Relaxed structures: BaMnSnSb

In BaMnSnSb, a fraction x of the Ba atoms was replaced by Sr. Every composition used one cell of 8 atoms with 2 of these sites, and the atoms and the lattice relaxed.

BaMnSnSb (Cmcm), spin-polarized, relaxed in HISS:
{"group": "Cmcm", "cell": {"a": 5.055, "b": 19.053, "c": 5.153}, "sites": [["Ba", "4c", 0, 0.1031, 0.25], ["Mn", "4c", 0, 0.3193, 0.25], ["Sb", "4c", 0, 0.4657, 0.25], ["Sn", "4c", 0, 0.2513, 0.75]]}

BaSrMn2Sn2Sb2 (Amm2), spin-polarized, relaxed in PBEsol:
{"group": "Amm2", "cell": {"a": 4.944, "b": 4.829, "c": 17.868}, "sites": [["Ba", "2b", 0.5, 0, 0.9019], ["Mn", "2a", 0, 0, 0.3043], ["Mn", "2b", 0.5, 0, 0.6949], ["Sb", "2a", 0, 0, 0.4472], ["Sb", "2b", 0.5, 0, 0.5544], ["Sn", "2a", 0, 0, 0.7436], ["Sn", "2b", 0.5, 0, 0.2535], ["Sr", "2a", 0, 0, 0.1002]]}

BaSrMn2Sn2Sb2 (Amm2), spin-polarized, relaxed in HSE06:
{"group": "Amm2", "cell": {"a": 5.186, "b": 4.92, "c": 18.852}, "sites": [["Ba", "2b", 0.5, 0, 0.8975], ["Mn", "2a", 0, 0, 0.3191], ["Mn", "2b", 0.5, 0, 0.6806], ["Sb", "2a", 0, 0, 0.4667], ["Sb", "2b", 0.5, 0, 0.5359], ["Sn", "2a", 0, 0, 0.7448], ["Sn", "2b", 0.5, 0, 0.2519], ["Sr", "2a", 0, 0, 0.1035]]}

BaSrMn2Sn2Sb2 (Amm2), spin-polarized, relaxed in HISS:
{"group": "Amm2", "cell": {"a": 5.255, "b": 4.879, "c": 18.926}, "sites": [["Ba", "2b", 0.5, 0, 0.8984], ["Mn", "2a", 0, 0, 0.3218], ["Mn", "2b", 0.5, 0, 0.678], ["Sb", "2a", 0, 0, 0.4689], ["Sb", "2b", 0.5, 0, 0.5339], ["Sn", "2a", 0, 0, 0.7443], ["Sn", "2b", 0.5, 0, 0.2527], ["Sr", "2a", 0, 0, 0.1021]]}

SrMnSnSb (Cmcm), spin-polarized, relaxed in PBEsol:
{"group": "Cmcm", "cell": {"a": 4.752, "b": 17.643, "c": 4.944}, "sites": [["Mn", "4c", 0, 0.3048, 0.25], ["Sb", "4c", 0, 0.4471, 0.25], ["Sn", "4c", 0, 0.2574, 0.75], ["Sr", "4c", 0, 0.0991, 0.25]]}

SrMnSnSb (Cmcm), spin-polarized, relaxed in HSE06:
{"group": "Cmcm", "cell": {"a": 4.738, "b": 18.706, "c": 5.316}, "sites": [["Mn", "4c", 0, 0.3228, 0.25], ["Sb", "4c", 0, 0.4684, 0.25], ["Sn", "4c", 0, 0.2563, 0.75], ["Sr", "4c", 0, 0.1014, 0.25]]}

SrMnSnSb (Cmcm), spin-polarized, relaxed in HISS:
{"group": "Cmcm", "cell": {"a": 4.702, "b": 18.706, "c": 5.423}, "sites": [["Mn", "4c", 0, 0.3256, 0.25], ["Sb", "4c", 0, 0.4721, 0.25], ["Sn", "4c", 0, 0.257, 0.75], ["Sr", "4c", 0, 0.1011, 0.25]]}
